Relaxed structures from a DFT study of interstitial H in C (Fd-3m)

They can include metastable forms and reference structures, such as a clean host or a free molecule. Learned potentials proposed many of the starting structures, and made any amorphous part.

A periodic cell (C216H, net moment 1 μB), relaxed in HSE06:
217
Lattice="0 0 10.6793 0 -10.6793 0 10.6793 0 0" pbc="T T T"
H 6.228 -8.008 0
C 0.439 -10.233 0.446
C 7.546 -10.228 0.448
C 2.217 -8.458 0.45
C 9.342 -8.448 0.44
C 0.446 -6.671 0.443
C 4.008 -6.69 0.448
C 7.615 -6.621 0.409
C 2.227 -4.897 0.445
C 5.788 -4.893 0.44
C 9.365 -4.871 0.438
C 0.446 -3.11 0.444
C 4.003 -3.118 0.446
C 7.564 -3.11 0.443
C 2.211 -1.346 0.448
C 5.778 -1.339 0.45
C 9.339 -1.33 0.445
C 3.959 -10.276 0.455
C 5.574 -8.661 0.653
C 3.09 -9.357 1.349
C 10.228 -9.341 1.334
C 1.33 -7.564 1.336
C 8.448 -7.56 1.318
C 3.116 -5.79 1.335
C 6.676 -5.788 1.318
C 10.236 -5.779 1.331
C 1.334 -4.005 1.335
C 4.894 -4.007 1.334
C 8.456 -3.999 1.331
C 3.107 -2.232 1.338
C 6.671 -2.226 1.336
C 10.23 -2.222 1.335
C 4.879 -0.467 1.349
C 1.324 -0.449 1.338
C 8.446 -0.44 1.335
C 6.637 -9.394 1.387
C 4.841 -7.598 1.387
C 2.209 -10.241 2.233
C 9.337 -10.231 2.223
C 0.439 -8.454 2.225
C 7.546 -8.456 2.22
C 2.22 -6.677 2.228
C 5.78 -6.69 2.22
C 9.339 -6.673 2.218
C 0.444 -4.894 2.224
C 4.004 -4.899 2.223
C 7.563 -4.896 2.218
C 2.221 -3.119 2.227
C 5.782 -3.118 2.225
C 9.342 -3.112 2.224
C 0.437 -1.335 2.227
C 3.994 -1.348 2.233
C 7.559 -1.337 2.228
C 5.772 -10.276 2.268
C 3.959 -8.463 2.268
C 4.879 -9.357 3.138
C 1.324 -9.346 3.121
C 8.446 -9.343 3.111
C 3.091 -7.569 3.137
C 6.668 -7.567 3.114
C 10.229 -7.563 3.111
C 1.332 -5.784 3.114
C 4.893 -5.79 3.111
C 8.451 -5.784 3.109
C 3.113 -4.008 3.115
C 6.673 -4.007 3.111
C 10.233 -4.003 3.112
C 1.33 -2.226 3.116
C 4.89 -2.232 3.121
C 8.452 -2.224 3.114
C 3.106 -0.45 3.122
C 6.666 -0.465 3.137
C 10.227 -0.444 3.115
C 0.437 -10.234 4.007
C 3.994 -10.241 4.019
C 7.559 -10.236 4.008
C 2.211 -8.456 4.017
C 5.778 -8.458 4.011
C 9.339 -8.453 4.001
C 0.442 -6.673 4.002
C 3.999 -6.677 4.008
C 7.562 -6.674 4
C 2.223 -4.895 4.005
C 5.783 -4.897 4.001
C 9.343 -4.892 3.999
C 0.442 -3.114 4.004
C 4.001 -3.119 4.007
C 7.563 -3.114 4.002
C 2.219 -1.337 4.009
C 5.78 -1.346 4.017
C 9.34 -1.333 4.005
C 3.107 -9.346 4.904
C 6.671 -9.344 4.898
C 10.23 -9.342 4.894
C 1.33 -7.564 4.898
C 4.891 -7.564 4.898
C 8.453 -7.562 4.89
C 3.114 -5.784 4.895
C 6.674 -5.782 4.89
C 10.235 -5.781 4.889
C 1.334 -4.003 4.894
C 4.893 -4.005 4.894
C 8.455 -4.001 4.889
C 3.112 -2.226 4.898
C 6.672 -2.226 4.898
C 10.232 -2.222 4.894
C 1.33 -0.444 4.898
C 4.89 -0.449 4.904
C 8.452 -0.442 4.895
C 2.221 -10.234 5.79
C 5.782 -10.233 5.789
C 9.342 -10.232 5.784
C 0.446 -8.451 5.782
C 4.003 -8.454 5.789
C 7.564 -8.451 5.782
C 2.226 -6.673 5.786
C 5.784 -6.671 5.782
C 9.349 -6.669 5.775
C 0.446 -4.892 5.782
C 4.004 -4.894 5.784
C 7.566 -4.887 5.775
C 2.224 -3.114 5.786
C 5.784 -3.11 5.782
C 9.344 -3.11 5.782
C 0.442 -1.333 5.786
C 4.001 -1.335 5.79
C 7.563 -1.331 5.786
C 1.334 -9.342 6.677
C 4.894 -9.341 6.679
C 8.456 -9.339 6.671
C 3.117 -7.563 6.678
C 6.678 -7.558 6.669
C 10.245 -7.56 6.662
C 1.339 -5.781 6.672
C 4.897 -5.779 6.671
C 8.461 -5.774 6.66
C 3.116 -4.003 6.675
C 6.676 -3.99 6.662
C 10.237 -3.999 6.67
C 1.334 -2.222 6.675
C 4.893 -2.222 6.677
C 8.455 -2.217 6.672
C 3.113 -0.444 6.68
C 6.673 -0.44 6.678
C 10.233 -0.441 6.675
C 9.365 -8.446 7.542
C 7.577 -6.658 7.541
C 5.79 -4.871 7.542
C 0.444 -10.232 7.565
C 4.004 -10.231 7.57
C 7.563 -10.226 7.568
C 2.227 -8.453 7.568
C 5.788 -8.448 7.565
C 0.453 -6.669 7.559
C 4.01 -6.673 7.568
C 2.228 -4.892 7.564
C 9.35 -4.886 7.557
C 0.446 -3.11 7.563
C 4.004 -3.112 7.565
C 7.566 -3.104 7.559
C 2.223 -1.333 7.567
C 5.783 -1.33 7.568
C 9.343 -1.328 7.564
C 8.496 -7.552 8.411
C 10.247 -5.774 8.446
C 6.683 -5.739 8.411
C 8.461 -3.988 8.446
C 3.116 -9.343 8.461
C 6.676 -9.325 8.459
C 10.236 -9.339 8.451
C 1.338 -7.562 8.454
C 4.91 -7.56 8.459
C 3.119 -5.784 8.456
C 1.339 -4.001 8.453
C 4.897 -3.999 8.451
C 3.114 -2.224 8.455
C 6.674 -2.218 8.454
C 10.235 -2.217 8.453
C 1.332 -0.442 8.455
C 4.893 -0.44 8.461
C 8.451 -0.437 8.456
C 2.22 -10.236 9.348
C 9.339 -10.226 9.344
C 0.446 -8.451 9.343
C 7.615 -8.417 9.293
C 2.228 -6.674 9.346
C 9.366 -6.658 9.33
C 5.818 -6.621 9.293
C 0.453 -4.887 9.341
C 4.01 -4.896 9.344
C 7.577 -4.869 9.33
C 2.226 -3.114 9.345
C 5.784 -3.11 9.343
C 9.349 -3.104 9.341
C 0.442 -1.331 9.345
C 3.999 -1.337 9.348
C 7.562 -1.329 9.346
C 5.78 -10.228 9.362
C 4.008 -8.456 9.362
C 6.881 -7.354 10.026
C 1.33 -9.344 10.236
C 8.448 -9.325 10.231
C 3.113 -7.567 10.239
C 10.239 -7.558 10.229
C 1.338 -5.782 10.233
C 4.91 -5.788 10.231
C 8.496 -5.739 10.224
C 3.117 -4.007 10.234
C 6.678 -3.997 10.229
C 10.245 -3.99 10.231
C 1.33 -2.226 10.236
C 4.891 -2.226 10.236
C 8.453 -2.218 10.233
C 3.091 -0.465 10.241
C 6.668 -0.443 10.239
C 10.229 -0.44 10.234
C 4.841 -9.394 10.27

A periodic cell (C216H, charge +1), relaxed in HSE06:
217
Lattice="0 0 10.6793 0 -10.6793 0 10.6793 0 0" pbc="T T T"
H 5.837 -7.617 0
C 0.444 -10.236 0.446
C 7.564 -10.239 0.443
C 2.22 -8.458 0.448
C 9.349 -8.454 0.444
C 0.447 -6.674 0.445
C 3.998 -6.682 0.448
C 7.601 -6.646 0.437
C 2.226 -4.896 0.445
C 5.788 -4.891 0.443
C 9.356 -4.884 0.443
C 0.447 -3.114 0.445
C 4.005 -3.117 0.445
C 7.567 -3.113 0.444
C 2.219 -1.342 0.447
C 5.783 -1.34 0.447
C 9.345 -1.335 0.445
C 3.981 -10.26 0.456
C 5.665 -8.596 0.57
C 3.098 -9.355 1.344
C 10.235 -9.346 1.336
C 1.333 -7.566 1.337
C 8.461 -7.564 1.331
C 3.114 -5.785 1.338
C 6.673 -5.786 1.328
C 10.238 -5.783 1.334
C 1.336 -4.006 1.335
C 4.895 -4.005 1.335
C 8.456 -4.003 1.333
C 3.112 -2.23 1.337
C 6.675 -2.227 1.336
C 10.234 -2.226 1.335
C 4.888 -0.458 1.342
C 1.33 -0.45 1.337
C 8.455 -0.446 1.336
C 6.68 -9.364 1.356
C 4.846 -7.583 1.391
C 5.776 -10.253 2.243
C 2.215 -10.242 2.231
C 9.344 -10.235 2.225
C 0.443 -8.456 2.226
C 7.564 -8.45 2.227
C 2.221 -6.677 2.228
C 5.783 -6.684 2.232
C 9.347 -6.673 2.224
C 0.446 -4.894 2.225
C 4.005 -4.896 2.225
C 7.565 -4.896 2.223
C 2.224 -3.118 2.226
C 5.785 -3.117 2.225
C 9.345 -3.115 2.225
C 0.442 -1.337 2.226
C 4.001 -1.343 2.23
C 7.564 -1.337 2.226
C 3.972 -8.47 2.259
C 4.887 -9.353 3.13
C 1.33 -9.347 3.119
C 8.455 -9.345 3.115
C 3.099 -7.567 3.131
C 6.674 -7.567 3.119
C 10.235 -7.565 3.115
C 1.334 -5.784 3.116
C 4.893 -5.786 3.117
C 8.455 -5.785 3.113
C 3.114 -4.007 3.116
C 6.674 -4.006 3.113
C 10.235 -4.005 3.114
C 1.334 -2.227 3.116
C 4.894 -2.229 3.117
C 8.455 -2.226 3.115
C 3.111 -0.45 3.119
C 6.674 -0.452 3.122
C 10.233 -0.446 3.116
C 0.442 -10.236 4.007
C 4 -10.241 4.014
C 7.564 -10.235 4.006
C 2.216 -8.457 4.014
C 5.783 -8.458 4.01
C 9.344 -8.454 4.004
C 0.445 -6.675 4.005
C 4.002 -6.677 4.009
C 7.566 -6.674 4.005
C 2.225 -4.895 4.005
C 5.785 -4.896 4.004
C 9.346 -4.894 4.003
C 0.445 -3.115 4.005
C 4.004 -3.117 4.006
C 7.565 -3.115 4.003
C 2.223 -1.338 4.008
C 5.783 -1.339 4.008
C 9.344 -1.335 4.005
C 3.111 -9.347 4.9
C 6.675 -9.346 4.897
C 10.233 -9.345 4.896
C 1.332 -7.565 4.898
C 4.894 -7.565 4.897
C 8.456 -7.564 4.893
C 3.114 -5.784 4.896
C 6.676 -5.784 4.893
C 10.236 -5.784 4.892
C 1.336 -4.005 4.894
C 4.895 -4.005 4.894
C 8.456 -4.003 4.891
C 3.114 -2.227 4.896
C 6.675 -2.225 4.894
C 10.235 -2.225 4.894
C 1.334 -0.446 4.897
C 4.893 -0.449 4.899
C 8.455 -0.445 4.895
C 2.224 -10.236 5.788
C 5.785 -10.236 5.786
C 9.344 -10.234 5.785
C 0.445 -8.455 5.786
C 4.004 -8.456 5.787
C 7.566 -8.454 5.783
C 2.225 -6.674 5.786
C 5.786 -6.673 5.782
C 9.348 -6.673 5.78
C 0.447 -4.894 5.783
C 4.005 -4.894 5.783
C 7.567 -4.891 5.779
C 2.225 -3.115 5.785
C 5.786 -3.112 5.781
C 9.346 -3.113 5.783
C 0.445 -1.335 5.785
C 4.004 -1.337 5.787
C 7.565 -1.334 5.784
C 1.335 -9.345 6.676
C 4.895 -9.345 6.675
C 8.455 -9.344 6.673
C 3.116 -7.565 6.675
C 6.678 -7.562 6.669
C 10.239 -7.563 6.671
C 1.338 -5.784 6.674
C 4.897 -5.782 6.67
C 8.462 -5.78 6.665
C 3.116 -4.005 6.674
C 6.678 -3.996 6.665
C 10.238 -4.002 6.672
C 1.336 -2.225 6.675
C 4.895 -2.225 6.675
C 8.457 -2.222 6.672
C 3.114 -0.446 6.677
C 6.674 -0.445 6.675
C 10.235 -0.444 6.674
C 7.573 -6.666 7.549
C 5.788 -4.879 7.549
C 0.446 -10.234 7.565
C 4.006 -10.235 7.566
C 7.565 -10.235 7.565
C 2.227 -8.454 7.566
C 5.787 -8.454 7.56
C 9.352 -8.454 7.558
C 0.45 -6.673 7.562
C 4.007 -6.672 7.563
C 2.227 -4.894 7.564
C 9.35 -4.891 7.56
C 0.447 -3.113 7.564
C 4.005 -3.114 7.564
C 7.567 -3.109 7.56
C 2.225 -1.335 7.565
C 5.785 -1.335 7.565
C 9.346 -1.333 7.563
C 4.904 -7.563 8.448
C 8.473 -7.555 8.436
C 6.691 -5.751 8.421
C 10.243 -5.78 8.449
C 8.462 -3.995 8.448
C 3.117 -9.345 8.456
C 6.671 -9.343 8.453
C 10.237 -9.344 8.454
C 1.337 -7.564 8.454
C 3.117 -5.785 8.454
C 1.338 -4.004 8.453
C 4.897 -4.001 8.451
C 3.115 -2.226 8.454
C 6.676 -2.223 8.453
C 10.237 -2.222 8.453
C 1.335 -0.445 8.455
C 4.893 -0.447 8.455
C 8.455 -0.444 8.454
C 2.224 -10.236 9.346
C 5.785 -10.241 9.349
C 9.346 -10.235 9.343
C 0.447 -8.455 9.344
C 7.585 -8.46 9.324
C 2.226 -6.675 9.344
C 9.358 -6.668 9.338
C 5.803 -6.625 9.289
C 0.45 -4.892 9.343
C 4.005 -4.894 9.342
C 7.575 -4.878 9.335
C 2.226 -3.115 9.344
C 5.786 -3.113 9.343
C 9.349 -3.11 9.342
C 0.446 -1.334 9.344
C 4.003 -1.338 9.346
C 7.566 -1.335 9.344
C 4.006 -8.453 9.351
C 6.816 -7.444 10.11
C 4.866 -9.381 10.242
C 1.333 -9.346 10.235
C 8.459 -9.344 10.236
C 3.111 -7.567 10.237
C 10.239 -7.563 10.232
C 1.337 -5.784 10.234
C 4.903 -5.778 10.231
C 8.481 -5.76 10.223
C 3.116 -4.006 10.235
C 6.679 -4 10.231
C 10.241 -3.999 10.232
C 1.334 -2.227 10.235
C 4.894 -2.227 10.235
C 8.457 -2.224 10.234
C 3.104 -0.456 10.236
C 6.674 -0.449 10.236
C 10.235 -0.445 10.235

A periodic cell (C216H, charge -1), relaxed in HSE06:
217
Lattice="0 0 10.6793 0 -10.6793 0 10.6793 0 0" pbc="T T T"
C 0.444 -10.236 0.442
C 7.561 -10.236 0.441
C 9.346 -8.456 0.444
C 0.446 -6.678 0.446
C 7.566 -6.675 0.446
C 2.223 -4.899 0.441
C 5.784 -4.894 0.446
C 9.343 -4.898 0.442
C 0.442 -3.121 0.434
C 4.003 -3.114 0.444
C 7.561 -3.116 0.442
C 2.223 -1.336 0.442
C 5.782 -1.334 0.446
C 9.338 -1.339 0.434
C 4.005 -10.233 0.451
C 2.226 -8.455 0.451
C 5.787 -8.453 0.452
C 4.007 -6.673 0.452
C 3.113 -9.347 1.341
C 6.673 -9.345 1.338
C 10.23 -9.35 1.331
C 1.335 -7.57 1.34
C 4.895 -7.565 1.341
C 8.455 -7.568 1.335
C 3.114 -5.786 1.338
C 6.673 -5.786 1.335
C 10.233 -5.792 1.333
C 1.333 -4.02 1.319
C 4.891 -4.005 1.335
C 8.45 -4.009 1.33
C 3.109 -2.23 1.331
C 6.668 -2.227 1.333
C 10.226 -2.233 1.319
C 1.329 -0.451 1.329
C 4.89 -0.445 1.34
C 8.439 -0.448 1.319
C 2.219 -10.24 2.229
C 5.78 -10.234 2.23
C 9.317 -10.243 2.197
C 0.446 -8.465 2.23
C 4.003 -8.456 2.233
C 7.564 -8.456 2.226
C 2.225 -6.68 2.23
C 5.785 -6.675 2.228
C 9.344 -6.681 2.225
C 0.442 -4.905 2.218
C 4.003 -4.896 2.226
C 7.561 -4.898 2.223
C 2.216 -3.142 2.197
C 5.778 -3.115 2.225
C 9.337 -3.122 2.217
C 0.43 -1.35 2.2
C 3.995 -1.334 2.23
C 7.554 -1.339 2.218
C 1.331 -9.366 3.125
C 4.89 -9.345 3.125
C 8.451 -9.35 3.11
C 3.114 -7.57 3.125
C 6.676 -7.566 3.116
C 10.236 -7.573 3.116
C 1.334 -5.791 3.115
C 4.894 -5.784 3.116
C 8.452 -5.792 3.113
C 3.109 -4.009 3.11
C 6.668 -4.007 3.113
C 10.226 -4.02 3.106
C 1.328 -2.272 3.068
C 4.887 -2.223 3.116
C 8.439 -2.233 3.106
C 10.188 -0.452 3.068
C 3.094 -0.449 3.125
C 6.669 -0.446 3.115
C 0.393 -10.286 3.952
C 3.995 -10.23 4.026
C 7.562 -10.236 4.003
C 2.229 -8.465 4.026
C 9.35 -8.465 4.005
C 5.789 -8.45 4.01
C 0.447 -6.681 4.007
C 4.01 -6.671 4.01
C 7.566 -6.678 4.005
C 2.223 -4.898 4.003
C 5.782 -4.893 4.005
C 9.338 -4.905 4.001
C 0.43 -3.139 3.989
C 3.995 -3.11 4.005
C 7.554 -3.121 4.001
C 2.173 -1.387 3.952
C 9.32 -1.35 3.989
C 5.778 -1.333 4.007
C 1.107 -0.673 4.666
C 10.245 -9.366 4.89
C 3.167 -9.292 4.946
C 6.678 -9.343 4.896
C 1.341 -7.569 4.9
C 8.46 -7.57 4.894
C 4.922 -7.537 4.903
C 3.116 -5.782 4.896
C 6.679 -5.781 4.896
C 10.235 -5.791 4.893
C 1.329 -4.01 4.888
C 4.89 -4 4.894
C 8.439 -4.02 4.892
C 10.188 -2.272 4.888
C 3.094 -2.215 4.89
C 6.669 -2.225 4.893
C 8.449 -0.451 4.888
C 4.891 -0.439 4.9
H 1.78 0 5.339
C 0.393 -1.387 5.733
C 5.79 -10.228 5.79
C 9.349 -10.24 5.778
C 0.466 -8.465 5.789
C 7.571 -8.455 5.786
C 4.052 -8.408 5.791
C 2.231 -6.669 5.79
C 5.8 -6.659 5.787
C 9.35 -6.68 5.785
C 0.444 -4.898 5.782
C 4.005 -4.889 5.786
C 7.561 -4.899 5.782
C 2.219 -3.111 5.778
C 5.78 -3.11 5.785
C 9.317 -3.142 5.775
C 3.995 -1.314 5.789
C 7.562 -1.336 5.782
C 2.453 -10.007 6.012
C 1.387 -9.292 6.727
C 4.919 -9.329 6.689
C 8.461 -9.347 6.672
C 6.685 -7.558 6.678
C 10.245 -7.57 6.673
C 3.13 -7.54 6.689
C 1.337 -5.782 6.676
C 4.901 -5.774 6.678
C 8.458 -5.786 6.674
C 3.113 -3.998 6.672
C 6.673 -4.002 6.674
C 10.23 -4.009 6.669
C 1.331 -2.215 6.653
C 4.89 -2.215 6.673
C 8.451 -2.23 6.669
C 3.167 -0.393 6.727
C 6.678 -0.443 6.676
C 10.245 -0.449 6.653
C 0.466 -10.23 7.554
C 4.052 -10.228 7.611
C 7.571 -10.233 7.564
C 9.353 -8.456 7.562
C 2.232 -8.408 7.611
C 5.8 -8.446 7.573
C 0.451 -6.671 7.569
C 4.013 -6.659 7.573
C 7.572 -6.673 7.566
C 2.226 -4.889 7.564
C 5.787 -4.888 7.566
C 9.346 -4.896 7.563
C 0.446 -3.11 7.554
C 4.003 -3.107 7.562
C 7.564 -3.114 7.563
C 2.229 -1.314 7.554
C 5.789 -1.33 7.569
C 9.35 -1.334 7.554
C 10.245 -9.345 8.449
C 1.335 -4 8.449
C 3.114 -2.215 8.449
C 10.236 -2.223 8.446
C 8.46 -0.445 8.449
C 3.13 -9.329 8.479
C 6.685 -9.341 8.461
C 4.902 -7.557 8.461
C 8.461 -7.565 8.454
C 1.344 -7.537 8.481
C 3.118 -5.774 8.461
C 6.678 -5.782 8.455
C 10.236 -5.784 8.453
C 4.895 -3.998 8.454
C 8.455 -4.005 8.451
C 6.676 -2.224 8.453
C 1.341 -0.439 8.45
C 4.922 -0.436 8.481
C 2.231 -10.228 9.35
C 9.35 -10.234 9.339
C 7.572 -8.453 9.346
C 0.451 -8.45 9.348
C 5.789 -6.67 9.348
C 9.348 -6.675 9.344
C 0.446 -4.893 9.341
C 4.007 -4.888 9.346
C 7.566 -4.894 9.343
C 2.225 -3.11 9.339
C 5.785 -3.111 9.344
C 9.344 -3.115 9.337
C 0.447 -1.333 9.337
C 4.01 -1.33 9.348
C 7.566 -1.334 9.341
C 5.8 -10.232 9.359
C 4.013 -8.446 9.359
C 2.227 -6.659 9.359
C 1.337 -9.343 10.237
C 4.901 -9.341 10.245
C 8.458 -9.345 10.233
C 3.118 -7.558 10.245
C 6.678 -7.564 10.237
C 10.236 -7.566 10.235
C 1.337 -5.781 10.238
C 4.896 -5.782 10.237
C 8.455 -5.786 10.233
C 3.114 -4.002 10.233
C 6.673 -4.004 10.233
C 10.233 -4.007 10.227
C 1.334 -2.225 10.228
C 4.894 -2.224 10.235
C 8.452 -2.227 10.227
C 3.116 -0.443 10.237
C 6.679 -0.443 10.238
C 10.235 -0.446 10.228

A periodic cell (C216H, charge +1), relaxed in HSE06:
217
Lattice="0 0 10.6793 0 -10.6793 0 10.6793 0 0" pbc="T T T"
C 0.443 -10.234 0.447
C 7.558 -10.232 0.444
C 2.22 -8.455 0.449
C 9.349 -8.45 0.445
C 0.447 -6.671 0.446
C 4.003 -6.674 0.442
C 2.225 -4.893 0.445
C 5.786 -4.889 0.445
C 9.351 -4.886 0.445
C 0.444 -3.113 0.446
C 4.003 -3.115 0.447
C 7.565 -3.111 0.446
C 2.215 -1.342 0.448
C 5.781 -1.338 0.45
C 9.343 -1.332 0.445
C 3.971 -10.266 0.462
C 7.585 -6.653 0.451
C 5.66 -8.573 0.587
C 3.099 -9.351 1.344
C 10.234 -9.343 1.337
C 1.333 -7.563 1.337
C 8.456 -7.567 1.335
C 3.115 -5.783 1.336
C 6.672 -5.779 1.335
C 10.235 -5.782 1.335
C 1.334 -4.004 1.336
C 4.894 -4.003 1.337
C 8.455 -4.001 1.335
C 3.11 -2.229 1.338
C 6.674 -2.225 1.338
C 10.232 -2.223 1.336
C 4.885 -0.46 1.346
C 1.329 -0.447 1.338
C 8.453 -0.442 1.336
C 6.666 -9.372 1.372
C 4.874 -7.558 1.356
C 2.216 -10.238 2.233
C 9.343 -10.232 2.226
C 0.443 -8.453 2.227
C 3.986 -8.462 2.244
C 7.56 -8.453 2.232
C 2.223 -6.674 2.226
C 5.786 -6.673 2.23
C 9.344 -6.672 2.226
C 0.445 -4.893 2.226
C 4.004 -4.894 2.226
C 7.566 -4.892 2.226
C 2.222 -3.116 2.227
C 5.784 -3.115 2.227
C 9.344 -3.113 2.226
C 0.441 -1.335 2.227
C 3.998 -1.343 2.233
C 7.563 -1.335 2.227
C 5.774 -10.257 2.252
C 1.33 -9.344 3.119
C 4.888 -9.35 3.129
C 8.454 -9.345 3.118
C 3.108 -7.564 3.123
C 6.673 -7.563 3.12
C 10.234 -7.563 3.115
C 1.335 -5.783 3.115
C 4.893 -5.783 3.117
C 8.454 -5.783 3.115
C 3.113 -4.005 3.117
C 6.674 -4.003 3.116
C 10.234 -4.003 3.115
C 1.333 -2.225 3.117
C 4.892 -2.228 3.12
C 8.454 -2.223 3.115
C 6.673 -0.454 3.127
C 3.11 -0.447 3.121
C 10.232 -0.444 3.117
C 0.442 -10.234 4.007
C 3.999 -10.237 4.014
C 7.563 -10.235 4.009
C 2.221 -8.455 4.01
C 5.782 -8.454 4.01
C 9.344 -8.453 4.006
C 0.446 -6.673 4.004
C 4.004 -6.674 4.008
C 7.565 -6.672 4.006
C 2.225 -4.894 4.006
C 5.785 -4.893 4.006
C 9.345 -4.892 4.004
C 0.444 -3.113 4.006
C 4.003 -3.116 4.008
C 7.565 -3.112 4.005
C 2.222 -1.336 4.009
C 5.782 -1.339 4.012
C 9.343 -1.333 4.006
C 3.112 -9.344 4.9
C 6.674 -9.344 4.898
C 10.234 -9.343 4.895
C 1.336 -7.563 4.895
C 4.894 -7.563 4.897
C 8.456 -7.562 4.894
C 3.115 -5.783 4.896
C 6.675 -5.781 4.894
C 10.237 -5.781 4.892
C 1.335 -4.003 4.895
C 4.894 -4.004 4.896
C 8.456 -4.001 4.893
C 3.114 -2.225 4.897
C 6.674 -2.224 4.897
C 10.234 -2.223 4.895
C 1.333 -0.444 4.897
C 4.893 -0.446 4.9
C 8.455 -0.444 4.896
C 2.224 -10.234 5.788
C 5.784 -10.233 5.787
C 9.345 -10.233 5.785
C 0.448 -8.452 5.782
C 4.004 -8.453 5.787
C 7.566 -8.452 5.783
C 2.226 -6.673 5.786
C 5.785 -6.671 5.784
C 9.349 -6.67 5.78
C 0.447 -4.892 5.784
C 4.005 -4.893 5.786
C 7.567 -4.888 5.78
C 2.225 -3.113 5.786
C 5.785 -3.111 5.784
C 9.345 -3.111 5.784
C 0.444 -1.333 5.786
C 4.003 -1.334 5.788
C 7.565 -1.333 5.786
C 1.336 -9.343 6.676
C 4.894 -9.343 6.676
C 8.457 -9.341 6.672
C 3.116 -7.563 6.677
C 6.678 -7.559 6.67
C 10.243 -7.56 6.667
C 1.338 -5.781 6.674
C 4.896 -5.781 6.674
C 8.461 -5.776 6.666
C 3.115 -4.003 6.675
C 6.676 -3.996 6.67
C 10.237 -4 6.673
C 1.335 -2.223 6.675
C 4.894 -2.223 6.676
C 8.456 -2.221 6.674
C 3.114 -0.444 6.677
C 6.674 -0.442 6.676
C 10.235 -0.443 6.675
C 9.36 -8.45 7.55
C 7.574 -6.663 7.549
C 0.446 -10.233 7.565
C 4.004 -10.232 7.567
C 7.567 -10.232 7.564
C 2.226 -8.453 7.566
C 5.787 -8.45 7.562
C 0.45 -6.671 7.562
C 4.006 -6.672 7.567
C 2.227 -4.892 7.565
C 5.786 -4.882 7.555
C 9.349 -4.888 7.561
C 0.446 -3.111 7.565
C 4.004 -3.112 7.565
C 7.566 -3.108 7.563
C 2.224 -1.333 7.566
C 5.785 -1.332 7.566
C 9.345 -1.332 7.565
C 6.678 -9.335 8.448
C 8.488 -7.547 8.422
C 6.685 -5.757 8.431
C 3.113 -9.345 8.457
C 10.238 -9.341 8.452
C 1.337 -7.562 8.454
C 4.901 -7.565 8.456
C 3.116 -5.783 8.456
C 10.243 -5.776 8.45
C 1.337 -4.001 8.454
C 4.896 -4 8.453
C 8.46 -3.995 8.451
C 3.114 -2.224 8.455
C 6.675 -2.221 8.455
C 10.235 -2.221 8.454
C 1.334 -0.444 8.455
C 4.892 -0.445 8.456
C 8.455 -0.442 8.456
C 2.221 -10.236 9.347
C 9.346 -10.231 9.343
C 0.447 -8.452 9.344
C 7.62 -8.434 9.296
C 2.225 -6.672 9.345
C 9.36 -6.664 9.337
C 5.793 -6.637 9.316
C 0.449 -4.889 9.344
C 4.005 -4.891 9.343
C 7.571 -4.88 9.338
C 2.225 -3.113 9.345
C 5.785 -3.111 9.344
C 9.347 -3.109 9.344
C 0.444 -1.333 9.345
C 4.001 -1.337 9.347
C 7.565 -1.333 9.345
C 5.781 -10.24 9.353
C 3.998 -8.455 9.355
C 6.799 -7.422 10.115
C 1.332 -9.344 10.236
C 8.461 -9.333 10.233
C 3.11 -7.564 10.238
C 10.239 -7.56 10.233
C 1.336 -5.782 10.235
C 4.899 -5.776 10.235
C 8.472 -5.765 10.226
C 3.115 -4.003 10.235
C 6.677 -3.998 10.234
C 10.238 -3.999 10.233
C 1.331 -2.226 10.236
C 4.893 -2.225 10.236
C 8.455 -2.221 10.235
C 3.099 -0.459 10.238
C 6.672 -0.447 10.238
C 10.233 -0.442 10.235
C 4.839 -9.392 10.254
H 6.229 -8.4 10.287
